Relaxed structures: Fm-3m CoSi2(111) on Fm-3m CeO2(111)

1 cell of CoSi2(111) on 1 of CeO2(111), with [1-10] along [10-1]; the film is strained by +2.1% and +2.1% in the plane and −1.2% along its normal. The learned potential PET-MAD placed the film on the substrate, for up to three pairs of terminations. DFT then relaxed up to 6 Å on each side of the interface, with the rest of the substrate held and the rest of the film rigid, and the same atoms of each slab alone.

The interface (6 Ce, 4 Co, 12 O and 8 Si atoms), relaxed in r2SCAN+rVV10:
30
Lattice="3.8341 0 0 -1.917 3.3204 0 0 0 43.2" pbc="T T F"
O 0.004 0.002 7.043
Ce 1.919 1.106 7.797
O 0.002 2.215 8.596
O 1.918 1.107 10.117
Ce -0.002 2.216 10.913
O 0 0 11.687
O 0 2.214 13.25
Ce 0 0 14.032
O 1.917 1.107 14.815
O 0 0 16.38
Ce 1.917 1.107 17.163
O 0 2.214 17.945
O 1.915 1.108 19.541
Ce -0.003 2.215 20.279
O 3.831 0.002 21.153
O -0.005 2.216 22.746
Ce 3.829 0.003 23.395
O 1.907 1.112 24.396
Si 1.922 1.103 26.075
Co -1.905 3.313 26.903
Si -0.005 2.216 27.265
Si 3.103 0.421 28.981
Co -0.754 2.648 29.464
Si 1.17 1.537 30.315
Si -0.738 2.639 31.837
Co 1.175 1.531 32.56
Si 3.096 0.426 33.294
Si 1.179 1.53 34.863
Co 3.096 0.421 35.582
Si -0.74 2.637 36.175

The slab of Fm-3m CeO2(111) alone (6 Ce and 12 O atoms), relaxed in r2SCAN+rVV10:
18
Lattice="3.8341 0 0 -1.917 3.3204 0 0 0 30.24" pbc="T T F"
O 0.004 0.002 6.562
Ce 1.919 1.106 7.316
O 0.002 2.215 8.115
O 1.918 1.107 9.636
Ce -0.002 2.216 10.432
O 0 0 11.206
O 0 2.214 12.769
Ce 0 0 13.551
O 1.917 1.107 14.334
O 0 0 15.899
Ce 1.917 1.107 16.682
O 0 2.214 17.464
O 1.917 1.107 19.031
Ce -0.001 2.214 19.815
O 3.834 0 20.613
O -0.001 2.214 22.134
Ce 0 0 22.923
O 1.916 1.107 23.684

The strained slab of Fm-3m CoSi2(111) alone (4 Co and 8 Si atoms), relaxed in r2SCAN+rVV10:
12
Lattice="3.8341 0 0 -1.917 3.3204 0 0 0 24" pbc="T T F"
Si 1.147 1.551 6.894
Co 3.063 0.445 7.497
Si -0.774 2.66 8.198
Si 3.065 0.444 9.765
Co -0.774 2.661 10.497
Si 1.141 1.555 11.194
Si -0.768 2.657 12.784
Co 1.146 1.549 13.507
Si 3.067 0.444 14.242
Si 1.15 1.547 15.81
Co 3.067 0.438 16.529
Si -0.769 2.655 17.122
